Relaxed structures from a DFT study of an O vacancy holding one H in amorphous In-Ga-Zn oxide (In:Ga:Zn = 1:1:2)

They can include metastable forms and reference structures, such as a clean host or a free molecule. Learned potentials proposed many of the starting structures, and made any amorphous part.

A periodic cell (Ga18HIn18O89Zn36, charge -1), relaxed in HSE06:
162
Lattice="12.8108 0 0 0 12.8108 0 0 0 12.8108" pbc="T T T"
Ga 1.424 0.179 0.092
O 10.663 0.186 0.059
Zn 0.186 4.328 0.173
O 11.891 5.945 0.342
O 6.667 5.112 0.387
Ga 3.184 3.188 0.545
Zn 7.239 6.998 0.495
O 3.758 9.123 0.49
O 8.731 10.292 0.485
O 2.381 1.581 0.732
O 1.998 4.617 0.713
Zn 1.817 8.561 0.731
In 4.252 11.333 0.727
Ga 9.166 12.082 0.653
O 5.004 0.511 0.834
O 12.015 2.724 1.014
Ga 6.752 0.65 1.195
Zn 7.018 9.961 1.173
O 4.348 6.092 1.406
Ga 11.386 9.816 1.441
O 7.126 2.448 1.615
Ga 10.435 3.526 1.561
O 0.472 12.503 1.597
O 6.643 8.16 1.849
Zn 4.661 8.024 1.895
Ga 2.635 5.743 2.027
In 11.485 0.65 2.091
O 4.237 3.18 2.069
O 10.727 8.238 2.111
O 0.411 9.541 2.086
O 5.818 10.982 2.146
O 8.141 12.631 2.149
Zn 3.634 1.006 2.224
Zn 11.475 6.433 2.177
O 10.623 11.358 2.199
In 5.948 4.442 2.279
O 1.995 7.441 2.26
O 9.9 2.029 2.422
O 3.235 11.765 2.509
O 10.223 5 2.583
In 1.329 11.218 3.01
In 8.149 1.897 3.445
H 8.094 6.791 3.548
Zn 9.133 11.458 3.478
O 2.442 4.824 3.602
Ga 0.699 8.225 3.552
Zn 4.722 10.895 3.625
O 12.775 6.453 3.71
O 4.84 8.681 3.825
Zn 3.687 3.387 3.968
Zn 10.171 8.312 3.951
O 11.965 0.693 4.103
O 3.037 1.553 4.052
In 6.914 7.984 4.123
Zn 9.307 5.144 4.238
O 8.739 9.665 4.196
O 6.31 1.004 4.334
O 2 9.339 4.394
Ga 0.895 5.052 4.506
O 8.97 0.304 4.672
In 1.019 1.339 4.687
O 0.095 3.418 4.702
Zn 6.615 4.433 4.796
O 12.065 8.722 4.773
O 1.364 12.066 4.846
O 8.391 3.536 4.93
Ga 3.484 8.427 5.047
O 9.969 6.707 5.087
Zn 4.503 0.787 5.186
O 4.37 11.602 5.346
Zn 10.741 0.274 5.542
O 4.863 3.752 5.463
O 3.076 6.77 5.53
Ga 7.386 0.285 5.644
O 6.375 6.245 5.63
O 10.455 11.064 5.876
Zn 4.552 5.659 5.957
O 6.944 8.96 6.014
Ga 8.639 10.169 6.004
In 11.693 6.684 6.153
Ga 11.777 9.846 6.221
In 2.41 10.971 6.201
O 0.66 5.586 6.297
O 7.374 11.458 6.38
Zn 5.575 10.447 6.47
O 1.003 1.7 6.687
In 12.308 3.245 6.691
O 3.771 9.383 6.658
O 10.579 1.865 6.835
Zn 8.735 2.709 6.815
O 0.485 10.407 7.043
O 4.223 1.241 7.082
O 7.328 1.394 7.068
Zn 6.904 7.367 7.139
Zn 2.191 6.305 7.242
Zn 4.4 3.204 7.33
O 11.253 8.361 7.312
O 11.158 5.08 7.512
O 3.716 5.013 7.682
O 8.963 9.818 7.809
Zn 2.377 1.133 7.873
O 8.175 3.925 8.241
O 2.341 11.877 8.241
Zn 9.412 5.35 8.314
O 5.532 11.227 8.302
In 5.869 0.733 8.419
O 8.506 7.073 8.418
Ga 9.868 8.398 8.518
Zn 3.953 8.663 8.489
O 5.587 7.561 8.612
Ga 0.544 11.369 8.594
Zn 11.197 1.369 8.653
O 12.479 2.951 8.735
O 2.368 7.562 8.666
In 7.543 10.82 8.893
O 5.438 2.789 9
O 12.052 12.53 9.032
Zn 4.519 5.915 9.149
Zn 3.932 11.554 9.429
O 2.514 2.041 9.536
Ga 6.888 3.749 9.547
In 12.151 4.799 9.582
O 7.408 12.709 9.649
O 10.158 5.077 10.212
O 6.211 5.362 10.179
O 0.154 6.548 10.161
In 7.129 7.314 10.161
O 10.562 8.359 10.198
O 3.76 9.698 10.247
O 0.354 10.417 10.183
O 4.744 0.304 10.279
Zn 0.84 2.208 10.255
O 7.633 9.314 10.286
O 10.346 1.649 10.426
Ga 1.896 7.033 10.371
Zn 4.135 2.209 10.5
Zn 9.514 3.328 10.736
O 9.706 11.398 10.658
Zn 8.898 0.413 10.766
O 3.406 6.12 10.772
Zn 12.357 8.585 10.891
O 7.654 2.871 10.954
Zn 2.019 10.186 11.147
In 11.678 11.801 11.097
O 12.652 3.543 11.264
Zn 6.218 12.365 11.301
O 0.261 0.603 11.535
In 9.358 9.481 11.514
O 1.408 8.354 11.671
Ga 4.815 9.127 11.698
O 5.746 7.56 11.812
O 4.295 3.483 11.947
O 8.617 7.269 11.97
Zn 11.581 1.905 12.052
In 4.87 5.524 12.093
In 10.168 5.95 12.106
O 5.75 10.647 12.153
O 7.721 0.177 12.434
O 11.479 9.874 12.395
O 2.486 11.584 12.366
Zn 7.616 3.43 12.788
O 9.56 3.984 12.761

A periodic cell (Ga18HIn18O89Zn36, charge +1), relaxed in r2SCAN:
162
Lattice="12.8108 0 0 0 12.8108 0 0 0 12.8108" pbc="T T T"
Ga 1.51 0.231 0.067
O 10.758 0.204 0.086
Ga 9.106 12.133 0.191
Zn 0.345 4.303 0.254
O 6.75 5.152 0.412
O 11.996 5.903 0.379
Zn 7.37 6.997 0.536
O 3.839 9.113 0.519
O 8.817 10.304 0.54
Ga 3.334 3.195 0.598
O 2.155 4.643 0.724
O 2.465 1.615 0.763
Zn 1.889 8.554 0.777
In 4.314 11.312 0.758
O 5.041 0.493 0.935
O 12.123 2.764 0.979
Ga 6.794 0.779 1.096
Zn 7.165 9.991 1.295
Ga 11.445 9.817 1.407
Ga 10.548 3.569 1.517
O 4.431 6.172 1.463
O 0.534 12.521 1.54
O 7.213 2.531 1.589
Zn 4.792 8.067 1.914
O 8.211 12.649 1.923
O 6.869 8.082 2.034
O 10.731 8.202 1.967
In 11.497 0.551 2.087
O 4.381 3.242 2.129
Ga 2.723 5.766 2.068
O 0.464 9.523 2.052
Zn 11.46 6.403 2.185
O 5.814 10.785 2.225
Zn 3.648 0.966 2.265
O 10.022 2.042 2.339
O 1.929 7.398 2.3
In 6.091 4.566 2.424
O 10.847 11.255 2.395
O 3.247 11.73 2.533
O 10.256 4.956 2.655
In 1.292 11.235 2.997
Zn 9.118 11.456 3.235
In 8.291 1.852 3.316
Ga 0.668 8.222 3.54
O 2.492 4.867 3.654
Zn 10.095 8.457 3.744
Zn 4.649 10.838 3.663
O 12.688 6.434 3.836
O 4.803 8.679 3.853
O 3.027 1.558 4.044
Zn 3.691 3.388 3.953
O 11.949 0.686 4.106
In 6.925 8.243 4.144
O 8.62 9.733 4.14
Zn 9.269 4.988 4.302
O 6.269 1.144 4.373
O 1.949 9.29 4.471
O 8.95 0.227 4.569
Ga 0.953 5.065 4.588
O 11.948 8.754 4.641
In 0.997 1.344 4.697
O 0.191 3.402 4.658
O 9.523 6.858 4.764
O 8.335 3.382 4.921
O 1.374 12.062 4.851
Ga 3.45 8.372 5.079
Zn 4.374 0.723 5.196
H 6.909 5.689 5.249
Zn 6.467 2.929 5.436
O 4.359 11.592 5.372
Zn 10.745 0.198 5.51
Ga 7.411 0.284 5.586
O 4.767 3.692 5.569
O 6.38 6.441 5.559
O 3.084 6.713 5.595
In 11.449 6.64 5.769
Zn 4.552 5.566 5.94
O 10.443 11.033 5.868
Ga 8.675 10.252 6.007
O 6.954 9.048 6.076
Ga 11.749 9.777 6.18
In 2.352 10.899 6.208
O 0.536 5.577 6.373
Zn 5.543 10.476 6.506
O 7.396 11.535 6.456
In 12.227 3.3 6.601
O 0.87 1.637 6.729
O 10.647 4.861 6.656
O 3.782 9.361 6.67
O 10.601 1.747 6.832
Zn 8.922 2.73 6.844
O 7.208 1.604 6.872
O 4.159 1.253 7.074
O 11.162 8.223 7.143
O 0.424 10.346 7.061
Zn 6.986 7.492 7.215
Zn 2.095 6.32 7.283
Zn 4.066 3.185 7.583
O 3.689 5.058 7.721
Zn 2.291 1.055 7.829
O 8.978 9.828 7.817
Zn 9.513 5.334 8.169
O 8.27 3.884 8.278
O 5.497 11.248 8.317
O 2.293 11.861 8.25
In 5.822 0.757 8.35
O 8.55 7.038 8.405
Ga 9.901 8.381 8.472
Zn 3.983 8.659 8.504
Zn 11.29 1.393 8.647
O 5.635 7.571 8.624
Ga 0.489 11.337 8.604
O 12.426 3.114 8.674
O 2.384 7.588 8.682
In 7.518 10.828 8.885
O 5.469 2.796 9.008
O 11.965 12.479 9.054
Zn 4.561 5.927 9.168
O 2.609 2.241 9.335
Zn 3.888 11.543 9.447
Ga 6.937 3.744 9.547
O 7.42 12.786 9.511
In 12.411 4.822 9.767
O 10.342 5.17 10.074
O 10.624 8.458 10.138
O 4.695 0.33 10.242
Zn 0.982 2.188 10.222
O 6.261 5.357 10.191
O 0.214 6.656 10.246
In 7.189 7.299 10.194
O 0.382 10.447 10.225
O 7.664 9.327 10.287
O 3.805 9.684 10.264
O 10.435 1.726 10.423
Ga 1.987 7.128 10.426
Zn 4.158 2.238 10.508
Zn 8.773 0.758 10.61
Zn 9.639 3.455 10.645
O 3.496 6.195 10.808
O 7.796 2.872 10.929
Zn 12.412 8.644 10.907
O 9.57 11.59 11.02
In 11.677 11.855 11.14
Zn 2.063 10.239 11.181
Zn 6.17 12.375 11.219
O 0.083 3.517 11.3
O 0.369 0.653 11.471
In 9.387 9.463 11.527
O 1.473 8.421 11.719
Ga 4.894 9.144 11.709
O 5.865 7.595 11.898
O 4.397 3.478 11.953
In 10.325 6.026 12.044
O 8.711 7.295 11.961
Zn 11.665 1.931 12.057
O 5.814 10.691 12.149
In 4.933 5.55 12.152
O 7.635 0.335 12.272
O 2.594 11.647 12.338
O 11.502 9.894 12.359
O 9.674 4.064 12.697
Zn 7.728 3.526 12.764

A periodic cell (Ga18HIn18O89Zn36, charge +1), relaxed in HSE06:
162
Lattice="12.8108 0 0 0 12.8108 0 0 0 12.8108" pbc="T T T"
Ga 1.513 0.226 0.079
O 10.765 0.192 0.096
Ga 9.124 12.118 0.216
Zn 0.322 4.304 0.257
O 6.729 5.157 0.419
O 11.96 5.898 0.365
Zn 7.351 7.002 0.529
O 3.824 9.124 0.511
O 8.801 10.295 0.517
Ga 3.328 3.206 0.601
O 2.481 1.612 0.744
O 2.131 4.63 0.744
Zn 1.875 8.551 0.772
In 4.307 11.318 0.757
O 5.055 0.479 0.937
O 12.109 2.76 0.983
Ga 6.806 0.758 1.097
Zn 7.114 9.998 1.221
O 4.403 6.177 1.447
Ga 11.444 9.807 1.413
Ga 10.533 3.543 1.515
O 7.22 2.502 1.599
O 0.538 12.535 1.556
Zn 4.767 8.063 1.904
O 8.213 12.63 1.928
O 6.841 8.095 2.026
O 10.74 8.204 1.991
In 11.499 0.542 2.094
O 4.377 3.254 2.127
Ga 2.706 5.765 2.069
O 0.462 9.535 2.063
Zn 11.456 6.396 2.186
O 5.804 10.79 2.221
Zn 3.647 0.977 2.256
O 1.907 7.394 2.289
O 10.026 2.023 2.353
In 6.088 4.574 2.434
O 10.836 11.256 2.374
O 3.228 11.739 2.513
O 10.238 4.947 2.619
In 1.288 11.241 2.996
Zn 9.121 11.442 3.24
In 8.296 1.838 3.316
Ga 0.66 8.224 3.542
Zn 4.615 10.852 3.644
O 2.48 4.874 3.657
O 12.686 6.435 3.833
Zn 10.108 8.426 3.777
O 4.768 8.707 3.839
O 3.022 1.56 4.047
Zn 3.678 3.392 3.95
O 11.966 0.678 4.102
In 6.869 8.327 4.118
O 8.623 9.713 4.149
Zn 9.256 4.983 4.258
O 6.283 1.145 4.384
O 1.938 9.29 4.471
O 8.952 0.225 4.57
Ga 0.938 5.064 4.582
In 0.999 1.343 4.709
O 0.19 3.401 4.689
O 11.958 8.754 4.654
O 9.6 6.809 4.787
O 1.383 12.062 4.842
O 8.357 3.366 4.913
H 6.898 5.746 5.143
Ga 3.438 8.391 5.084
Zn 4.375 0.731 5.206
Zn 6.487 2.93 5.42
O 4.342 11.6 5.362
Zn 10.75 0.205 5.505
O 6.393 6.484 5.507
Ga 7.423 0.295 5.594
O 4.787 3.698 5.552
O 3.124 6.727 5.588
In 11.475 6.623 5.811
Zn 4.586 5.577 5.922
O 10.441 11.028 5.872
Ga 8.672 10.264 6.001
O 6.926 9.069 6.058
Ga 11.748 9.773 6.184
In 2.337 10.908 6.207
O 0.561 5.603 6.356
O 7.396 11.541 6.443
Zn 5.527 10.501 6.496
In 12.243 3.291 6.627
O 0.892 1.643 6.728
O 3.757 9.383 6.669
O 10.613 1.752 6.841
O 10.718 4.869 6.757
O 7.22 1.603 6.882
Zn 8.93 2.736 6.854
O 4.187 1.257 7.087
O 11.161 8.228 7.148
O 0.416 10.364 7.062
Zn 6.991 7.506 7.192
Zn 2.133 6.317 7.264
Zn 4.124 3.198 7.557
O 3.732 5.065 7.707
Zn 2.313 1.068 7.839
O 8.953 9.818 7.801
Zn 9.509 5.337 8.204
O 2.29 11.864 8.244
O 8.264 3.889 8.285
O 5.504 11.252 8.31
In 5.847 0.769 8.367
O 8.547 7.049 8.406
Ga 9.894 8.389 8.467
Zn 3.985 8.672 8.5
O 5.645 7.589 8.613
Ga 0.493 11.34 8.609
Zn 11.299 1.391 8.656
O 12.451 3.108 8.691
O 2.415 7.567 8.687
In 7.501 10.809 8.866
O 5.481 2.8 9.01
O 11.981 12.482 9.074
Zn 4.557 5.952 9.172
O 2.607 2.214 9.369
Zn 3.896 11.563 9.432
O 7.435 12.755 9.505
Ga 6.933 3.763 9.553
In 12.383 4.806 9.789
O 10.331 5.15 10.11
O 10.621 8.482 10.125
O 4.727 0.331 10.24
Zn 0.977 2.187 10.237
O 6.263 5.379 10.187
O 0.226 6.631 10.212
In 7.18 7.316 10.185
O 0.385 10.448 10.226
O 7.68 9.331 10.278
O 3.808 9.704 10.264
O 10.427 1.72 10.425
Ga 1.985 7.111 10.418
Zn 4.169 2.243 10.507
Zn 8.814 0.679 10.607
Zn 9.606 3.428 10.663
O 3.496 6.195 10.819
O 7.762 2.889 10.938
Zn 12.411 8.636 10.894
O 9.607 11.579 11.027
Zn 2.063 10.228 11.185
In 11.696 11.841 11.152
Zn 6.19 12.367 11.225
O 0.07 3.511 11.309
O 0.367 0.637 11.489
In 9.396 9.464 11.521
O 1.47 8.406 11.707
Ga 4.875 9.147 11.71
O 5.856 7.606 11.884
O 4.382 3.496 11.957
O 8.707 7.291 11.961
Zn 11.667 1.913 12.063
In 10.274 5.985 12.072
In 4.929 5.553 12.151
O 5.811 10.68 12.163
O 7.657 0.314 12.279
O 2.589 11.641 12.346
O 11.504 9.887 12.366
O 9.649 4.035 12.707
Zn 7.695 3.519 12.775

A periodic cell (Ga18HIn18O89Zn36, charge +1), relaxed in r2SCAN:
162
Lattice="12.8108 0 0 0 12.8108 0 0 0 12.8108" pbc="T T T"
Ga 1.469 0.152 0.092
O 10.657 0.245 0.143
O 9.665 3.978 0.061
Ga 9.076 12.07 0.267
Zn 0.27 4.213 0.378
O 6.733 5.076 0.35
O 11.957 5.837 0.399
Zn 7.335 6.978 0.414
Ga 3.251 3.151 0.533
O 3.818 9.021 0.468
O 8.794 10.259 0.646
O 2.46 1.543 0.717
O 2.104 4.609 0.727
In 4.332 11.189 0.734
Zn 1.893 8.532 0.758
O 5.061 0.345 1.005
Ga 6.794 0.722 1.112
O 12.021 2.69 1.112
O 4.45 6.169 1.446
Ga 11.48 9.822 1.42
O 7.188 2.484 1.564
O 0.547 12.52 1.614
Ga 10.465 3.534 1.719
Ga 2.744 5.756 2.037
Zn 4.879 8.181 1.973
O 10.779 8.202 1.988
O 8.079 12.496 2.01
In 11.506 0.617 2.066
O 4.298 3.124 2.067
O 0.486 9.512 2.061
O 5.747 10.171 2.125
Zn 3.636 0.902 2.247
In 6.012 4.316 2.221
Zn 11.465 6.388 2.19
Zn 7.61 10.503 2.172
O 1.913 7.364 2.273
O 6.967 7.382 2.301
O 10.918 11.276 2.409
H 6.787 6.442 2.521
O 3.326 11.636 2.53
O 9.916 2.014 2.557
O 10.322 4.961 2.842
In 1.357 11.204 3.006
In 8.103 1.831 3.432
Ga 0.697 8.204 3.523
O 2.519 4.834 3.615
Zn 4.747 10.723 3.645
Zn 9.983 8.489 3.674
O 12.717 6.418 3.843
Zn 3.697 3.341 3.947
O 8.404 9.714 3.943
Zn 9.764 11.461 3.868
O 3.066 1.511 4.044
O 4.917 8.474 3.983
O 12.004 0.69 4.083
O 6.325 0.912 4.302
In 7.078 7.892 4.409
O 1.985 9.285 4.436
Zn 9.446 5.021 4.563
Ga 1.002 5.068 4.576
O 9.032 0.303 4.714
In 1.055 1.341 4.744
O 0.238 3.398 4.67
O 9.276 7.016 4.748
O 11.965 8.683 4.664
Zn 6.611 4.399 4.756
O 1.397 12.064 4.847
O 8.32 3.454 4.968
Ga 3.454 8.328 5.087
Zn 4.507 0.703 5.155
O 4.377 11.534 5.312
Zn 10.726 1.006 5.362
O 4.871 3.77 5.436
O 6.402 6.213 5.649
O 2.936 6.686 5.575
O 10.262 10.707 5.635
Ga 7.41 0.256 5.653
In 11.494 6.754 5.724
Zn 4.496 5.65 5.932
Ga 8.54 10.095 6.07
O 7.025 8.912 6.227
Ga 11.711 9.735 6.19
In 2.373 10.905 6.201
O 0.498 5.525 6.386
O 7.304 11.427 6.364
O 10.553 5.012 6.458
Zn 5.526 10.428 6.506
In 12.301 3.46 6.638
O 3.768 9.329 6.672
O 0.81 1.656 6.764
Zn 8.655 2.76 6.843
O 10.541 2.065 6.899
O 4.15 1.24 7.027
O 7.285 1.411 7.04
O 0.366 10.401 7.014
O 11.142 8.218 7.199
Zn 4.351 3.195 7.296
Zn 2.068 6.241 7.312
Zn 6.897 7.249 7.252
O 3.691 4.999 7.679
Zn 2.299 1.121 7.833
O 9.022 9.927 7.905
Zn 9.532 5.39 8.091
O 2.286 11.858 8.22
O 5.471 11.207 8.324
In 5.798 0.713 8.36
O 8.343 3.884 8.425
O 8.545 7.038 8.433
Ga 9.865 8.421 8.527
Zn 3.946 8.625 8.495
Zn 11.343 1.437 8.607
Ga 0.478 11.366 8.577
O 12.367 3.2 8.689
O 2.355 7.534 8.671
O 5.584 7.524 8.664
O 5.433 2.801 8.954
In 7.463 10.78 8.956
O 11.969 12.523 9.047
Zn 4.492 5.879 9.16
O 2.459 2.143 9.442
Zn 3.871 11.515 9.466
Ga 6.859 3.732 9.583
O 7.375 12.73 9.585
In 12.419 4.796 9.911
O 10.326 5.141 10.068
O 4.647 0.351 10.206
Zn 9.522 3.383 10.17
O 6.208 5.343 10.201
In 7.173 7.266 10.183
O 10.587 8.496 10.187
O 3.732 9.625 10.226
O 0.343 10.447 10.185
O 0.188 6.655 10.259
O 7.648 9.276 10.338
O 10.393 1.702 10.381
Zn 0.904 2.063 10.388
Zn 4.082 2.26 10.434
Ga 1.956 7.136 10.428
Zn 8.781 0.669 10.635
O 3.453 6.184 10.809
O 7.774 2.836 10.902
Zn 12.37 8.638 10.924
O 9.553 11.549 11.08
In 11.64 11.829 11.128
Zn 2.019 10.226 11.151
Zn 6.133 12.431 11.223
O 12.796 3.428 11.411
O 0.25 0.594 11.575
In 9.338 9.427 11.628
O 1.422 8.42 11.712
Ga 4.869 9.113 11.664
O 4.346 3.468 11.92
O 8.726 7.227 11.949
O 5.864 7.571 11.908
O 5.647 10.738 11.968
Zn 11.464 1.964 12.104
In 4.887 5.54 12.145
In 10.257 5.848 12.084
O 7.64 0.313 12.307
O 11.509 9.916 12.385
O 2.542 11.568 12.378
Zn 7.789 3.454 12.715

A periodic cell (Ga18HIn18O89Zn36, charge +1), relaxed in HSE06:
162
Lattice="12.8108 0 0 0 12.8108 0 0 0 12.8108" pbc="T T T"
Ga 1.472 0.138 0.109
O 9.639 3.992 0.108
O 10.662 0.24 0.16
Ga 9.098 12.05 0.29
Zn 0.246 4.211 0.376
O 6.71 5.066 0.354
O 11.926 5.831 0.396
Zn 7.32 6.968 0.398
Ga 3.245 3.151 0.528
O 3.801 9.029 0.452
O 8.801 10.235 0.626
O 2.489 1.526 0.685
O 2.081 4.584 0.745
In 4.327 11.193 0.723
Zn 1.882 8.534 0.751
O 5.097 0.319 1.03
Ga 6.829 0.693 1.139
O 12 2.689 1.117
O 4.42 6.174 1.415
Ga 11.479 9.826 1.434
O 7.195 2.461 1.582
O 0.55 12.54 1.632
Ga 10.459 3.535 1.746
Ga 2.731 5.755 2.022
Zn 4.864 8.196 1.956
O 10.816 8.21 2.042
O 8.1 12.444 2.009
In 11.504 0.621 2.075
O 4.299 3.117 2.051
O 0.487 9.528 2.081
O 5.717 10.171 2.107
Zn 7.584 10.463 2.134
Zn 3.648 0.902 2.233
In 6.016 4.287 2.216
Zn 11.476 6.384 2.203
O 1.87 7.347 2.246
O 6.886 7.402 2.265
O 10.916 11.287 2.406
H 6.654 6.48 2.474
O 3.309 11.633 2.508
O 9.903 2.013 2.571
O 10.356 4.956 2.875
In 1.353 11.217 3.003
In 8.104 1.898 3.471
Ga 0.695 8.206 3.522
O 2.549 4.849 3.611
Zn 4.709 10.708 3.629
Zn 9.945 8.459 3.697
Zn 9.688 11.46 3.821
Zn 3.702 3.332 3.933
O 12.751 6.411 3.878
O 8.385 9.741 3.919
O 3.073 1.501 4.041
O 4.891 8.479 3.981
O 12.032 0.739 4.072
O 6.344 0.951 4.32
In 7.043 7.868 4.396
O 1.979 9.273 4.437
Ga 1.046 5.068 4.583
Zn 9.448 5.092 4.58
O 9.032 0.329 4.705
O 0.291 3.404 4.695
O 9.057 7.037 4.663
O 11.974 8.637 4.71
In 1.077 1.333 4.751
Zn 6.599 4.422 4.769
O 1.395 12.054 4.842
O 8.322 3.495 4.984
Ga 3.443 8.326 5.096
Zn 4.513 0.699 5.165
Zn 10.729 1.004 5.339
O 4.357 11.529 5.3
O 4.861 3.759 5.434
O 2.926 6.687 5.584
O 10.241 10.687 5.596
Ga 7.425 0.268 5.652
O 6.355 6.219 5.666
In 11.667 6.759 5.817
Zn 4.478 5.635 5.934
Ga 8.513 10.093 6.028
O 6.994 8.925 6.195
Ga 11.684 9.744 6.188
In 2.356 10.899 6.196
O 7.296 11.435 6.328
O 10.571 5.097 6.436
O 0.544 5.502 6.414
Zn 5.515 10.441 6.489
In 12.34 3.438 6.636
O 3.743 9.337 6.671
O 0.849 1.658 6.761
Zn 8.672 2.766 6.843
O 10.572 2.084 6.876
O 4.184 1.23 7.046
O 0.339 10.419 7.005
O 7.325 1.396 7.061
Zn 6.889 7.277 7.242
O 11.138 8.229 7.211
Zn 4.388 3.189 7.295
Zn 2.114 6.223 7.339
O 3.714 4.991 7.697
Zn 2.326 1.114 7.846
O 8.999 9.923 7.868
Zn 9.533 5.41 8.085
O 2.283 11.845 8.21
O 5.49 11.209 8.311
In 5.835 0.718 8.373
O 8.358 3.897 8.423
O 8.538 7.051 8.433
Ga 9.846 8.438 8.524
Zn 3.94 8.636 8.496
Zn 11.349 1.447 8.605
Ga 0.475 11.368 8.572
O 12.356 3.226 8.673
O 2.364 7.532 8.686
O 5.585 7.541 8.669
In 7.46 10.768 8.931
O 5.463 2.803 8.954
O 11.99 12.538 9.059
Zn 4.503 5.894 9.173
Zn 3.892 11.527 9.448
O 2.465 2.118 9.466
Ga 6.872 3.752 9.584
O 7.398 12.7 9.587
In 12.405 4.778 9.934
O 10.329 5.133 10.09
O 4.685 0.352 10.198
Zn 9.513 3.375 10.158
O 6.222 5.36 10.196
O 0.201 6.625 10.242
In 7.167 7.283 10.177
O 10.585 8.519 10.173
O 3.732 9.644 10.222
O 0.342 10.45 10.178
O 7.679 9.278 10.315
O 10.391 1.703 10.377
Zn 0.925 2.038 10.428
Zn 4.104 2.26 10.429
Ga 1.954 7.122 10.432
Zn 8.816 0.619 10.644
O 3.453 6.18 10.818
O 7.772 2.86 10.904
Zn 12.368 8.635 10.915
Zn 2.017 10.214 11.147
O 9.594 11.54 11.092
In 11.662 11.812 11.132
Zn 6.161 12.424 11.232
O 12.794 3.409 11.411
O 0.25 0.572 11.595
In 9.349 9.427 11.617
O 1.415 8.409 11.7
Ga 4.855 9.118 11.662
O 4.328 3.485 11.915
O 8.726 7.221 11.948
O 5.855 7.579 11.887
O 5.636 10.736 11.964
Zn 11.462 1.943 12.113
In 4.88 5.543 12.147
In 10.227 5.826 12.098
O 7.666 0.3 12.323
O 11.519 9.909 12.399
O 2.532 11.557 12.383
Zn 7.78 3.443 12.724

A periodic cell (Ga18HIn18O89Zn36, charge +1), relaxed in r2SCAN:
162
Lattice="12.8108 0 0 0 12.8108 0 0 0 12.8108" pbc="T T T"
O 9.85 3.779 0.014
Ga 1.454 0.112 0.14
O 10.721 0.244 0.144
Ga 9.092 12.138 0.226
Zn 0.249 4.301 0.319
O 6.861 5.083 0.271
O 11.913 5.859 0.406
Ga 3.149 3.173 0.535
O 3.927 9.058 0.56
O 8.796 10.311 0.567
O 2.431 1.549 0.694
O 2.097 4.672 0.687
Zn 7.811 6.814 0.79
Zn 1.961 8.592 0.764
In 4.359 11.282 0.785
O 5.01 0.512 0.976
O 12.193 2.7 1.123
Ga 6.761 0.692 1.162
H 9.247 6.151 1.218
Ga 11.507 9.868 1.398
O 4.523 5.993 1.525
O 7.171 2.548 1.616
Zn 7.342 9.815 1.602
Ga 10.658 3.546 1.746
In 5.766 4.146 1.71
O 0.574 12.488 1.68
Zn 4.912 8.007 1.935
Ga 2.719 5.76 2.047
O 10.796 8.275 1.989
O 0.521 9.532 2.043
O 8.216 12.702 1.988
In 11.536 0.547 2.133
O 6.944 7.918 2.132
O 4.138 3.092 2.175
Zn 11.313 6.421 2.182
O 5.917 10.811 2.189
Zn 3.564 0.923 2.284
O 2.027 7.416 2.283
O 10.031 2.002 2.437
O 10.854 11.27 2.41
O 3.321 11.703 2.581
O 10.438 4.869 2.967
In 1.385 11.185 3.091
Zn 9.156 11.508 3.295
In 8.293 1.828 3.366
Ga 0.697 8.227 3.498
O 2.407 4.849 3.602
Zn 10.113 8.625 3.715
Zn 4.782 10.769 3.67
O 12.689 6.494 3.788
O 4.892 8.66 3.853
Zn 3.498 3.36 4.044
O 2.947 1.518 4.09
O 8.584 9.797 4.114
O 11.935 0.665 4.171
In 7.127 7.946 4.298
O 6.239 1.163 4.367
O 1.973 9.304 4.438
Ga 0.885 5.094 4.55
O 8.914 0.236 4.639
Zn 9.319 5.037 4.569
O 0.188 3.404 4.671
O 9.354 7.032 4.661
O 11.973 8.789 4.653
In 0.943 1.323 4.83
O 8.268 3.388 4.893
O 1.395 12.061 4.934
Ga 3.493 8.37 5.021
Zn 4.332 0.692 5.198
Zn 6.442 2.972 5.43
O 4.77 3.766 5.431
O 4.408 11.578 5.362
O 3.091 6.703 5.507
Zn 10.711 0.204 5.558
Ga 7.342 0.292 5.605
O 6.474 6.358 5.55
In 11.431 6.779 5.676
O 10.431 11.04 5.836
Zn 4.702 5.693 5.863
Ga 8.642 10.254 6.012
O 7.018 9.054 6.122
Ga 11.755 9.822 6.197
O 0.467 5.626 6.331
In 2.398 10.902 6.263
O 10.472 4.994 6.417
Zn 5.571 10.43 6.501
O 7.376 11.558 6.488
In 12.137 3.42 6.561
O 3.793 9.343 6.647
O 10.576 1.779 6.812
Zn 8.877 2.684 6.835
O 7.143 1.641 6.879
O 0.795 1.73 6.855
O 4.097 1.328 7.067
O 11.125 8.266 7.121
O 0.441 10.35 7.085
Zn 2.113 6.314 7.189
Zn 6.913 7.386 7.162
Zn 4.147 3.253 7.429
O 3.729 5.081 7.608
O 9.012 9.941 7.837
Zn 2.251 1.158 7.936
Zn 9.499 5.421 8.095
O 5.447 11.31 8.291
O 2.295 11.921 8.266
In 5.762 0.778 8.357
O 8.397 3.834 8.371
O 8.545 7.088 8.384
Ga 9.873 8.454 8.465
Zn 3.979 8.675 8.49
Zn 11.402 1.446 8.614
O 12.031 3.361 8.602
O 2.425 7.529 8.646
O 5.622 7.589 8.622
Ga 0.501 11.359 8.618
In 7.477 10.87 8.856
O 5.435 2.846 8.992
Zn 4.514 5.972 9.09
O 11.993 12.521 9.062
O 7.383 0.016 9.52
O 2.517 2.252 9.517
Ga 6.916 3.759 9.549
Zn 3.882 11.567 9.485
In 12.348 4.863 9.909
Zn 9.611 3.397 10.118
O 10.262 5.215 10.134
O 6.245 5.376 10.13
O 10.631 8.637 10.093
O 4.664 0.399 10.243
O 0.201 6.71 10.223
In 7.196 7.357 10.183
O 3.763 9.694 10.229
O 0.379 10.462 10.226
O 7.604 9.409 10.278
O 10.427 1.7 10.391
Ga 1.984 7.12 10.397
Zn 4.166 2.316 10.535
Zn 8.779 0.733 10.612
Zn 1.026 2.062 10.559
O 3.418 6.049 10.747
O 7.829 2.866 10.875
Zn 12.396 8.644 10.914
O 9.539 11.624 11.076
In 11.642 11.866 11.141
Zn 2.046 10.232 11.167
Zn 6.168 12.447 11.206
O 0.003 3.466 11.358
In 9.337 9.467 11.53
O 0.293 0.588 11.601
O 1.506 8.404 11.714
Ga 4.888 9.179 11.675
O 8.659 7.337 11.818
O 5.784 7.605 11.803
In 5.002 5.632 11.998
O 5.692 10.784 12.034
O 4.478 3.498 12.11
Zn 11.417 2.039 12.16
In 10.115 5.848 12.201
O 7.617 0.375 12.326
O 11.518 9.944 12.361
O 2.558 11.547 12.437
Zn 7.967 3.385 12.712
